Relaxed surfaces of Nb14S5 (Pnma)

Miller indices refer to the conventional cell with roughly a = 18.5 Å, b = 3.4 Å, c = 19.8 Å. A slab's termination, or an adsorbate's site, needn't be the most stable one. Unless it was free, the lattice is the bulk crystal's, which may come from another functional.

A (100) slab with Nb2S10 beyond the crystal's formula (Nb114S50), relaxed in r2SCAN:
164
Lattice="3.3897 0 0 0 39.7039 0 0 0 38.2348" pbc="T T F"
S 2.542 4.657 7.466
Nb 0.847 6.498 7.933
S 2.542 8.29 8.584
S 2.542 27.841 8.668
S 2.542 1.587 9.063
Nb 0.847 3.565 9.064
S 2.542 21.406 9.109
Nb 0.847 23.38 9.288
Nb 2.542 25.637 9.719
Nb 2.542 5.921 9.861
Nb 0.847 8.402 10.532
S 0.847 11.248 10.526
Nb 0.847 27.94 10.463
S 0.847 31.453 10.683
Nb 0.847 0.864 10.821
Nb 0.847 20.623 10.858
S 0.847 37.957 11.14
S 0.847 18.037 11.184
Nb 2.542 3.016 11.343
Nb 2.542 22.806 11.395
Nb 2.542 30.102 11.793
Nb 0.847 5.107 11.961
Nb 2.542 10.326 11.968
Nb 0.847 24.899 11.971
S 0.847 34.674 12.044
S 0.847 14.749 12.069
Nb 2.542 16.578 12.32
Nb 2.542 36.504 12.281
Nb 2.542 27.009 12.613
S 2.542 0.681 12.704
Nb 2.542 7.241 12.654
S 2.542 20.467 12.732
Nb 0.847 12.307 13.082
Nb 0.847 32.229 13.052
Nb 0.847 38.658 13.537
Nb 0.847 2.316 13.563
Nb 0.847 18.749 13.574
Nb 0.847 22.105 13.612
Nb 0.847 28.9 13.798
Nb 0.847 9.065 13.903
S 0.847 6.405 14.284
S 0.847 26.226 14.267
Nb 2.542 4.501 14.409
Nb 2.542 24.296 14.432
Nb 0.847 15.398 14.52
Nb 0.847 35.277 14.489
S 2.542 13.457 14.641
S 2.542 33.339 14.592
Nb 2.542 30.691 14.991
Nb 2.542 10.839 15.101
Nb 2.542 1.033 15.403
Nb 2.542 20.846 15.449
Nb 2.542 37.428 15.427
Nb 2.542 17.55 15.473
Nb 2.542 7.528 15.846
Nb 2.542 27.374 15.795
Nb 0.847 12.645 16.329
S 0.847 19.164 16.326
Nb 0.847 32.491 16.256
S 0.847 39.045 16.272
Nb 0.847 3.317 16.709
Nb 0.847 23.166 16.733
S 2.542 5.193 16.796
S 2.542 25.045 16.793
Nb 2.542 14.742 17.034
Nb 0.847 29.415 16.988
Nb 2.542 34.594 16.98
Nb 0.847 9.566 17.07
Nb 0.847 36.704 17.596
Nb 0.847 16.847 17.658
S 2.542 1.781 17.791
S 2.542 21.622 17.829
Nb 0.847 26.257 18.241
Nb 2.542 39.037 18.216
Nb 0.847 6.396 18.263
Nb 2.542 19.179 18.274
S 2.542 28.199 18.348
S 2.542 8.334 18.41
Nb 2.542 31.394 18.443
Nb 2.542 11.559 18.523
Nb 2.542 4.041 19.075
Nb 2.542 23.895 19.085
Nb 0.847 33.819 19.123
Nb 0.847 13.971 19.187
Nb 0.847 1.635 19.728
Nb 0.847 21.465 19.774
S 0.847 38.115 19.82
S 0.847 18.271 19.89
Nb 0.847 9.251 20.021
Nb 2.542 16.33 20.012
Nb 0.847 29.114 19.957
Nb 2.542 36.175 19.953
S 0.847 31.557 20.39
S 0.847 11.698 20.458
Nb 2.542 6.913 20.626
Nb 2.542 26.786 20.587
Nb 0.847 4.811 21.233
Nb 2.542 19.49 21.245
Nb 0.847 24.673 21.22
Nb 2.542 39.342 21.166
S 0.847 34.967 21.41
Nb 2.542 13.244 21.547
S 0.847 15.124 21.47
Nb 2.542 33.091 21.479
Nb 2.542 2.713 21.929
S 2.542 29.123 21.907
S 2.542 9.235 21.963
Nb 2.542 22.57 21.955
Nb 0.847 37.299 22.377
Nb 0.847 17.455 22.452
Nb 0.847 7.617 22.808
Nb 0.847 10.92 22.834
Nb 0.847 27.509 22.759
Nb 0.847 30.81 22.782
Nb 0.847 0.905 23.144
Nb 0.847 20.773 23.233
S 0.847 3.522 23.622
S 0.847 23.423 23.613
Nb 2.542 25.362 23.707
Nb 2.542 5.462 23.751
Nb 0.847 14.378 23.836
Nb 0.847 34.271 23.794
S 2.542 36.173 23.931
S 2.542 16.309 23.988
Nb 2.542 38.832 24.329
Nb 2.542 18.985 24.438
Nb 2.542 32.09 24.629
Nb 2.542 8.821 24.704
Nb 2.542 12.183 24.664
Nb 2.542 28.733 24.652
Nb 2.542 2.37 25.176
Nb 2.542 22.317 25.158
S 0.847 10.544 25.545
S 0.847 30.456 25.486
Nb 0.847 17.099 25.637
Nb 0.847 37.003 25.566
Nb 0.847 26.581 25.91
Nb 0.847 6.648 25.957
S 2.542 4.816 26.2
S 2.542 24.755 26.154
Nb 0.847 0.38 26.272
Nb 2.542 14.988 26.288
Nb 2.542 34.87 26.25
Nb 0.847 20.195 26.434
Nb 0.847 12.892 26.874
Nb 0.847 32.779 26.856
S 2.542 28.031 27.05
S 2.542 8.11 27.093
Nb 2.542 10.705 27.416
Nb 2.542 30.631 27.373
S 2.542 21.555 27.533
S 2.542 1.298 27.717
Nb 2.542 38.155 27.696
Nb 2.542 18.036 27.781
Nb 0.847 35.675 28.356
Nb 0.847 15.728 28.535
Nb 2.542 13.473 28.977
S 0.847 31.343 29.134
Nb 2.542 33.32 29.142
S 0.847 11.497 29.161
S 0.847 17.938 29.575
S 0.847 38.038 29.644
Nb 2.542 36.243 30.288
S 0.847 34.4 30.747

A (100) slab with H added as an adsorbate (HNb112S40), relaxed in RPBE with the first 76 atoms held:
153
Lattice="6.822 0 0 0 20.0003 0 0 0 35.3299" pbc="T T F"
S 2.558 1.773 6.322
S 5.969 1.773 6.322
Nb 0.853 3.821 6.546
Nb 4.264 3.821 6.546
Nb 2.558 6 7.116
Nb 5.969 6 7.116
Nb 0.853 8.223 7.898
Nb 4.264 8.223 7.898
Nb 0.853 0.868 8.038
Nb 4.264 0.868 8.038
S 0.853 18.198 8.387
S 4.264 18.198 8.387
Nb 2.558 3.073 8.645
Nb 5.969 3.073 8.645
Nb 2.558 10.27 9.071
Nb 5.969 10.27 9.071
Nb 0.853 5.156 9.305
Nb 4.264 5.156 9.305
S 0.853 14.834 9.275
S 4.264 14.834 9.275
Nb 2.558 16.692 9.514
Nb 5.969 16.692 9.514
S 2.558 0.658 9.922
S 5.969 0.658 9.922
Nb 2.558 7.241 9.995
Nb 5.969 7.241 9.995
Nb 0.853 12.234 10.359
Nb 4.264 12.234 10.359
Nb 0.853 2.284 10.847
Nb 4.264 2.284 10.847
Nb 0.853 18.937 10.775
Nb 4.264 18.937 10.775
Nb 0.853 9.1 11.126
Nb 4.264 9.1 11.126
S 0.853 6.405 11.649
S 4.264 6.405 11.649
Nb 2.558 4.491 11.735
Nb 5.969 4.491 11.735
Nb 0.853 15.521 11.741
Nb 4.264 15.521 11.741
S 2.558 13.546 11.838
S 5.969 13.546 11.838
Nb 2.558 10.87 12.322
Nb 5.969 10.87 12.322
Nb 2.558 0.995 12.697
Nb 5.969 0.995 12.697
Nb 2.558 17.691 12.672
Nb 5.969 17.691 12.672
Nb 2.558 7.546 13.158
Nb 5.969 7.546 13.158
Nb 0.853 12.72 13.55
Nb 4.264 12.72 13.55
S 0.853 19.304 13.558
S 4.264 19.304 13.558
Nb 0.853 3.324 14.025
Nb 4.264 3.324 14.025
S 2.558 5.206 14.129
S 5.969 5.206 14.129
Nb 2.558 14.836 14.244
Nb 5.969 14.836 14.244
Nb 0.853 9.624 14.342
Nb 4.264 9.624 14.342
Nb 0.853 16.954 14.876
Nb 4.264 16.954 14.876
S 2.558 1.769 15.098
S 5.969 1.769 15.098
Nb 2.558 19.307 15.505
Nb 5.969 19.307 15.505
Nb 0.853 6.44 15.591
Nb 4.264 6.44 15.591
S 2.558 8.395 15.706
S 5.969 8.395 15.706
Nb 2.558 11.645 15.778
Nb 5.969 11.645 15.778
Nb 2.558 4.053 16.418
Nb 5.969 4.053 16.418
Nb 0.853 14.053 16.413
Nb 4.264 14.053 16.413
Nb 0.853 1.647 17.053
Nb 4.264 1.647 17.053
S 0.853 18.392 17.124
S 4.264 18.392 17.124
Nb 2.558 16.436 17.242
Nb 5.969 16.437 17.242
Nb 0.852 9.307 17.327
Nb 4.264 9.307 17.327
S 0.853 11.771 17.733
S 4.264 11.771 17.733
Nb 2.558 6.955 17.953
Nb 5.969 6.955 17.953
Nb 2.558 19.623 18.486
Nb 5.969 19.623 18.486
Nb 0.853 4.837 18.583
Nb 4.264 4.837 18.583
S 0.853 15.205 18.704
S 4.264 15.205 18.704
Nb 2.558 13.325 18.806
Nb 5.969 13.323 18.807
Nb 2.558 2.72 19.278
Nb 5.969 2.72 19.277
S 2.558 9.305 19.273
S 5.969 9.304 19.275
Nb 0.855 17.545 19.672
Nb 4.261 17.545 19.672
Nb 0.853 10.993 20.134
Nb 4.264 10.993 20.134
Nb 0.854 7.689 20.156
Nb 4.263 7.689 20.156
Nb 0.852 0.872 20.505
Nb 4.264 0.872 20.505
S 0.851 3.549 20.987
S 4.265 3.549 20.987
Nb 2.558 5.523 21.088
Nb 5.969 5.523 21.09
Nb 0.852 14.496 21.103
Nb 4.265 14.496 21.103
S 2.558 16.407 21.186
S 5.969 16.406 21.188
Nb 2.558 19.104 21.702
Nb 5.969 19.103 21.699
Nb 2.558 12.285 21.98
Nb 5.969 12.29 21.981
Nb 2.558 8.934 22.053
Nb 5.969 8.933 22.053
Nb 2.558 2.237 22.465
Nb 5.969 2.241 22.468
Nb 0.854 17.25 22.842
Nb 4.262 17.25 22.842
S 0.852 10.659 22.903
S 4.265 10.659 22.903
Nb 0.852 6.688 23.313
Nb 4.265 6.688 23.313
Nb 2.558 15.156 23.52
Nb 5.969 15.162 23.542
S 2.558 4.832 23.554
S 5.969 4.829 23.555
Nb 0.853 0.28 23.766
Nb 4.264 0.28 23.766
Nb 0.85 13.07 24.186
Nb 4.267 13.07 24.186
S 2.558 8.195 24.44
S 5.969 8.192 24.441
Nb 2.558 10.866 24.778
Nb 5.969 10.85 24.782
Nb 2.558 18.24 24.939
Nb 5.969 18.296 24.894
Nb 0.873 15.993 25.733
Nb 4.244 15.993 25.733
Nb 2.558 13.813 26.28
Nb 5.969 13.802 26.312
S 0.842 11.771 26.502
S 4.275 11.771 26.502
H 5.969 15.685 26.898

A (100) slab with H added as an adsorbate (HNb112S40), relaxed in RPBE with the first 76 atoms held:
153
Lattice="6.822 0 0 0 20.0003 0 0 0 35.3299" pbc="T T F"
S 2.558 1.773 6.322
S 5.969 1.773 6.322
Nb 0.853 3.821 6.546
Nb 4.264 3.821 6.546
Nb 2.558 6 7.116
Nb 5.969 6 7.116
Nb 0.853 8.223 7.898
Nb 4.264 8.223 7.898
Nb 0.853 0.868 8.038
Nb 4.264 0.868 8.038
S 0.853 18.198 8.387
S 4.264 18.198 8.387
Nb 2.558 3.073 8.645
Nb 5.969 3.073 8.645
Nb 2.558 10.27 9.071
Nb 5.969 10.27 9.071
Nb 0.853 5.156 9.305
Nb 4.264 5.156 9.305
S 0.853 14.834 9.275
S 4.264 14.834 9.275
Nb 2.558 16.692 9.514
Nb 5.969 16.692 9.514
S 2.558 0.658 9.922
S 5.969 0.658 9.922
Nb 2.558 7.241 9.995
Nb 5.969 7.241 9.995
Nb 0.853 12.234 10.359
Nb 4.264 12.234 10.359
Nb 0.853 2.284 10.847
Nb 4.264 2.284 10.847
Nb 0.853 18.937 10.775
Nb 4.264 18.937 10.775
Nb 0.853 9.1 11.126
Nb 4.264 9.1 11.126
S 0.853 6.405 11.649
S 4.264 6.405 11.649
Nb 2.558 4.491 11.735
Nb 5.969 4.491 11.735
Nb 0.853 15.521 11.741
Nb 4.264 15.521 11.741
S 2.558 13.546 11.838
S 5.969 13.546 11.838
Nb 2.558 10.87 12.322
Nb 5.969 10.87 12.322
Nb 2.558 0.995 12.697
Nb 5.969 0.995 12.697
Nb 2.558 17.691 12.672
Nb 5.969 17.691 12.672
Nb 2.558 7.546 13.158
Nb 5.969 7.546 13.158
Nb 0.853 12.72 13.55
Nb 4.264 12.72 13.55
S 0.853 19.304 13.558
S 4.264 19.304 13.558
Nb 0.853 3.324 14.025
Nb 4.264 3.324 14.025
S 2.558 5.206 14.129
S 5.969 5.206 14.129
Nb 2.558 14.836 14.244
Nb 5.969 14.836 14.244
Nb 0.853 9.624 14.342
Nb 4.264 9.624 14.342
Nb 0.853 16.954 14.876
Nb 4.264 16.954 14.876
S 2.558 1.769 15.098
S 5.969 1.769 15.098
Nb 2.558 19.307 15.505
Nb 5.969 19.307 15.505
Nb 0.853 6.44 15.591
Nb 4.264 6.44 15.591
S 2.558 8.395 15.706
S 5.969 8.395 15.706
Nb 2.558 11.645 15.778
Nb 5.969 11.645 15.778
Nb 2.558 4.053 16.418
Nb 5.969 4.053 16.418
Nb 0.853 14.052 16.415
Nb 4.264 14.053 16.415
Nb 0.853 1.647 17.052
Nb 4.264 1.648 17.053
S 0.853 18.388 17.124
S 4.264 18.39 17.124
Nb 2.559 16.434 17.244
Nb 5.968 16.434 17.244
Nb 0.853 9.306 17.326
Nb 4.264 9.307 17.326
S 0.853 11.77 17.732
S 4.264 11.77 17.732
Nb 2.558 6.955 17.953
Nb 5.969 6.955 17.953
Nb 2.558 19.623 18.484
Nb 5.97 19.623 18.484
Nb 0.853 4.838 18.583
Nb 4.264 4.838 18.584
S 0.853 15.203 18.708
S 4.264 15.203 18.709
Nb 2.56 13.324 18.805
Nb 5.968 13.324 18.805
Nb 2.559 2.721 19.277
Nb 5.969 2.721 19.277
S 2.558 9.305 19.273
S 5.969 9.305 19.273
Nb 0.853 17.544 19.671
Nb 4.264 17.546 19.672
Nb 0.853 10.992 20.132
Nb 4.264 10.993 20.133
Nb 0.853 7.691 20.155
Nb 4.264 7.689 20.155
Nb 0.853 0.875 20.503
Nb 4.264 0.873 20.504
S 4.264 3.549 20.988
S 0.853 3.55 20.985
Nb 2.559 5.523 21.089
Nb 5.968 5.523 21.089
Nb 0.853 14.495 21.109
Nb 4.264 14.499 21.106
S 2.56 16.405 21.19
S 5.968 16.405 21.19
Nb 2.561 19.106 21.696
Nb 5.966 19.106 21.696
Nb 2.554 12.289 21.983
Nb 5.974 12.289 21.983
Nb 2.555 8.936 22.052
Nb 5.973 8.936 22.052
Nb 2.556 2.237 22.468
Nb 5.971 2.237 22.468
Nb 4.264 17.25 22.846
Nb 0.853 17.266 22.826
S 0.853 10.665 22.92
S 4.264 10.654 22.877
Nb 0.853 6.691 23.315
Nb 4.264 6.688 23.309
Nb 2.55 15.158 23.543
Nb 5.977 15.158 23.543
S 2.558 4.833 23.555
S 5.97 4.833 23.555
Nb 0.853 0.289 23.76
Nb 4.264 0.275 23.763
Nb 0.853 13.059 24.215
Nb 4.264 13.06 24.163
S 2.563 8.196 24.44
S 5.964 8.196 24.44
Nb 2.589 10.863 24.791
Nb 5.938 10.863 24.791
Nb 2.559 18.261 24.917
Nb 5.968 18.261 24.917
Nb 4.264 15.948 25.729
Nb 0.853 15.992 25.685
Nb 2.546 13.804 26.342
Nb 5.982 13.804 26.342
S 0.853 11.655 26.503
S 4.264 11.832 26.501
H 0.853 14.653 27.202

A (100) slab with N added as an adsorbate (NNb112S40), relaxed in RPBE with the first 76 atoms held:
153
Lattice="6.822 0 0 0 20.0003 0 0 0 35.3299" pbc="T T F"
S 2.558 1.773 6.322
S 5.969 1.773 6.322
Nb 0.853 3.821 6.546
Nb 4.264 3.821 6.546
Nb 2.558 6 7.116
Nb 5.969 6 7.116
Nb 0.853 8.223 7.898
Nb 4.264 8.223 7.898
Nb 0.853 0.868 8.038
Nb 4.264 0.868 8.038
S 0.853 18.198 8.387
S 4.264 18.198 8.387
Nb 2.558 3.073 8.645
Nb 5.969 3.073 8.645
Nb 2.558 10.27 9.071
Nb 5.969 10.27 9.071
Nb 0.853 5.156 9.305
Nb 4.264 5.156 9.305
S 0.853 14.834 9.275
S 4.264 14.834 9.275
Nb 2.558 16.692 9.514
Nb 5.969 16.692 9.514
S 2.558 0.658 9.922
S 5.969 0.658 9.922
Nb 2.558 7.241 9.995
Nb 5.969 7.241 9.995
Nb 0.853 12.234 10.359
Nb 4.264 12.234 10.359
Nb 0.853 2.284 10.847
Nb 4.264 2.284 10.847
Nb 0.853 18.937 10.775
Nb 4.264 18.937 10.775
Nb 0.853 9.1 11.126
Nb 4.264 9.1 11.126
S 0.853 6.405 11.649
S 4.264 6.405 11.649
Nb 2.558 4.491 11.735
Nb 5.969 4.491 11.735
Nb 0.853 15.521 11.741
Nb 4.264 15.521 11.741
S 2.558 13.546 11.838
S 5.969 13.546 11.838
Nb 2.558 10.87 12.322
Nb 5.969 10.87 12.322
Nb 2.558 0.995 12.697
Nb 5.969 0.995 12.697
Nb 2.558 17.691 12.672
Nb 5.969 17.691 12.672
Nb 2.558 7.546 13.158
Nb 5.969 7.546 13.158
Nb 0.853 12.72 13.55
Nb 4.264 12.72 13.55
S 0.853 19.304 13.558
S 4.264 19.304 13.558
Nb 0.853 3.324 14.025
Nb 4.264 3.324 14.025
S 2.558 5.206 14.129
S 5.969 5.206 14.129
Nb 2.558 14.836 14.244
Nb 5.969 14.836 14.244
Nb 0.853 9.624 14.342
Nb 4.264 9.624 14.342
Nb 0.853 16.954 14.876
Nb 4.264 16.954 14.876
S 2.558 1.769 15.098
S 5.969 1.769 15.098
Nb 2.558 19.307 15.505
Nb 5.969 19.307 15.505
Nb 0.853 6.44 15.591
Nb 4.264 6.44 15.591
S 2.558 8.395 15.706
S 5.969 8.395 15.706
Nb 2.558 11.645 15.778
Nb 5.969 11.645 15.778
Nb 2.558 4.053 16.418
Nb 5.969 4.053 16.418
Nb 0.853 14.058 16.416
Nb 4.264 14.058 16.416
Nb 0.853 1.63 17.06
Nb 4.264 1.63 17.06
S 0.854 18.403 17.132
S 4.263 18.403 17.132
Nb 2.558 16.443 17.247
Nb 5.969 16.445 17.248
Nb 0.854 9.312 17.32
Nb 4.263 9.312 17.32
S 0.853 11.775 17.728
S 4.264 11.775 17.728
Nb 2.558 6.957 17.944
Nb 5.969 6.959 17.947
Nb 2.558 19.619 18.505
Nb 5.969 19.611 18.502
Nb 0.854 4.836 18.572
Nb 4.263 4.836 18.572
S 0.851 15.212 18.707
S 4.266 15.212 18.707
Nb 2.558 13.327 18.805
Nb 5.969 13.33 18.804
Nb 2.558 2.716 19.29
Nb 5.969 2.709 19.272
S 2.558 9.31 19.264
S 5.969 9.311 19.262
Nb 0.85 17.546 19.698
Nb 4.266 17.546 19.698
Nb 0.854 7.695 20.138
Nb 4.263 7.695 20.138
Nb 0.853 10.993 20.126
Nb 4.264 10.993 20.126
Nb 0.852 0.875 20.544
Nb 4.264 0.875 20.544
S 0.845 3.574 20.958
S 4.272 3.574 20.958
Nb 2.558 5.536 21.059
Nb 5.969 5.526 21.072
Nb 0.853 14.482 21.099
Nb 4.264 14.482 21.099
S 2.558 16.395 21.209
S 5.969 16.397 21.211
Nb 2.558 19.065 21.71
Nb 5.969 19.081 21.709
Nb 2.558 8.934 22.042
Nb 5.969 8.931 22.038
Nb 2.558 12.275 21.975
Nb 5.969 12.275 21.976
Nb 5.969 2.222 22.431
Nb 2.558 2.456 22.515
S 0.852 10.645 22.897
S 4.265 10.645 22.897
Nb 0.843 17.21 22.885
Nb 4.274 17.21 22.885
Nb 0.832 6.711 23.296
Nb 4.284 6.711 23.296
S 5.969 4.837 23.532
S 2.558 4.886 23.536
Nb 2.558 15.118 23.545
Nb 5.969 15.114 23.544
Nb 0.957 0.274 23.792
Nb 4.159 0.274 23.792
N 2.558 1.405 24.228
Nb 0.855 13.031 24.187
Nb 4.262 13.031 24.187
S 2.558 8.19 24.432
S 5.969 8.203 24.439
Nb 2.558 10.832 24.78
Nb 5.969 10.839 24.78
Nb 2.558 18.037 25.004
Nb 5.969 18.047 25.075
Nb 0.847 15.933 25.755
Nb 4.269 15.933 25.755
Nb 2.558 13.746 26.297
Nb 5.969 13.731 26.289
S 0.859 11.714 26.511
S 4.258 11.714 26.511

A (100) slab with N added as an adsorbate (NNb112S40), relaxed in RPBE with the first 76 atoms held:
153
Lattice="6.822 0 0 0 20.0003 0 0 0 35.3299" pbc="T T F"
S 2.558 1.773 6.322
S 5.969 1.773 6.322
Nb 0.853 3.821 6.546
Nb 4.264 3.821 6.546
Nb 2.558 6 7.116
Nb 5.969 6 7.116
Nb 0.853 8.223 7.898
Nb 4.264 8.223 7.898
Nb 0.853 0.868 8.038
Nb 4.264 0.868 8.038
S 0.853 18.198 8.387
S 4.264 18.198 8.387
Nb 2.558 3.073 8.645
Nb 5.969 3.073 8.645
Nb 2.558 10.27 9.071
Nb 5.969 10.27 9.071
Nb 0.853 5.156 9.305
Nb 4.264 5.156 9.305
S 0.853 14.834 9.275
S 4.264 14.834 9.275
Nb 2.558 16.692 9.514
Nb 5.969 16.692 9.514
S 2.558 0.658 9.922
S 5.969 0.658 9.922
Nb 2.558 7.241 9.995
Nb 5.969 7.241 9.995
Nb 0.853 12.234 10.359
Nb 4.264 12.234 10.359
Nb 0.853 2.284 10.847
Nb 4.264 2.284 10.847
Nb 0.853 18.937 10.775
Nb 4.264 18.937 10.775
Nb 0.853 9.1 11.126
Nb 4.264 9.1 11.126
S 0.853 6.405 11.649
S 4.264 6.405 11.649
Nb 2.558 4.491 11.735
Nb 5.969 4.491 11.735
Nb 0.853 15.521 11.741
Nb 4.264 15.521 11.741
S 2.558 13.546 11.838
S 5.969 13.546 11.838
Nb 2.558 10.87 12.322
Nb 5.969 10.87 12.322
Nb 2.558 0.995 12.697
Nb 5.969 0.995 12.697
Nb 2.558 17.691 12.672
Nb 5.969 17.691 12.672
Nb 2.558 7.546 13.158
Nb 5.969 7.546 13.158
Nb 0.853 12.72 13.55
Nb 4.264 12.72 13.55
S 0.853 19.304 13.558
S 4.264 19.304 13.558
Nb 0.853 3.324 14.025
Nb 4.264 3.324 14.025
S 2.558 5.206 14.129
S 5.969 5.206 14.129
Nb 2.558 14.836 14.244
Nb 5.969 14.836 14.244
Nb 0.853 9.624 14.342
Nb 4.264 9.624 14.342
Nb 0.853 16.954 14.876
Nb 4.264 16.954 14.876
S 2.558 1.769 15.098
S 5.969 1.769 15.098
Nb 2.558 19.307 15.505
Nb 5.969 19.307 15.505
Nb 0.853 6.44 15.591
Nb 4.264 6.44 15.591
S 2.558 8.395 15.706
S 5.969 8.395 15.706
Nb 2.558 11.645 15.778
Nb 5.969 11.645 15.778
Nb 2.558 4.053 16.418
Nb 5.969 4.053 16.418
Nb 0.854 14.054 16.419
Nb 4.262 14.054 16.419
Nb 0.853 1.642 17.047
Nb 4.264 1.642 17.047
S 0.852 18.385 17.125
S 4.265 18.385 17.125
Nb 2.558 16.435 17.247
Nb 0.853 9.308 17.325
Nb 4.264 9.308 17.325
Nb 5.969 16.432 17.255
S 0.852 11.773 17.732
S 4.264 11.773 17.732
Nb 2.558 6.957 17.951
Nb 5.969 6.955 17.951
Nb 2.558 19.615 18.485
Nb 5.969 19.618 18.484
Nb 0.853 4.838 18.579
Nb 4.264 4.838 18.579
S 0.853 15.2 18.72
S 4.263 15.2 18.72
Nb 2.558 13.317 18.822
Nb 5.969 13.325 18.813
Nb 2.558 2.717 19.267
Nb 5.969 2.715 19.268
S 2.558 9.306 19.272
S 5.969 9.307 19.27
Nb 0.855 17.54 19.681
Nb 4.261 17.54 19.681
Nb 0.852 7.69 20.149
Nb 4.265 7.69 20.149
Nb 0.852 10.992 20.134
Nb 4.265 10.992 20.134
Nb 0.855 0.872 20.495
Nb 4.262 0.872 20.495
S 0.854 3.551 20.969
S 4.263 3.551 20.969
Nb 2.558 5.519 21.08
Nb 5.969 5.523 21.079
Nb 0.848 14.5 21.127
Nb 4.268 14.5 21.127
S 2.558 16.409 21.221
S 5.969 16.413 21.219
Nb 2.558 19.106 21.695
Nb 5.969 19.11 21.695
Nb 2.558 8.921 22.049
Nb 5.969 8.924 22.049
Nb 2.558 12.288 21.992
Nb 5.969 12.288 21.983
Nb 2.558 2.25 22.446
Nb 5.969 2.261 22.435
S 0.854 10.65 22.883
S 4.263 10.65 22.883
Nb 0.84 17.27 22.874
Nb 4.277 17.27 22.874
Nb 0.851 6.669 23.3
Nb 4.265 6.669 23.3
S 2.558 4.816 23.546
S 5.969 4.812 23.542
Nb 5.969 15.135 23.558
Nb 2.558 15.152 23.555
Nb 0.843 0.313 23.763
Nb 4.274 0.313 23.763
Nb 0.847 13.04 24.196
Nb 4.27 13.04 24.196
S 2.558 8.167 24.43
S 5.969 8.17 24.431
Nb 2.558 10.835 24.776
Nb 5.969 10.813 24.757
Nb 2.558 18.359 24.864
Nb 5.969 18.442 24.91
Nb 0.959 15.995 25.789
Nb 4.157 15.995 25.789
Nb 5.969 13.739 26.218
Nb 2.558 13.595 26.419
S 0.834 11.661 26.508
S 4.282 11.661 26.508
N 2.558 15.514 26.938
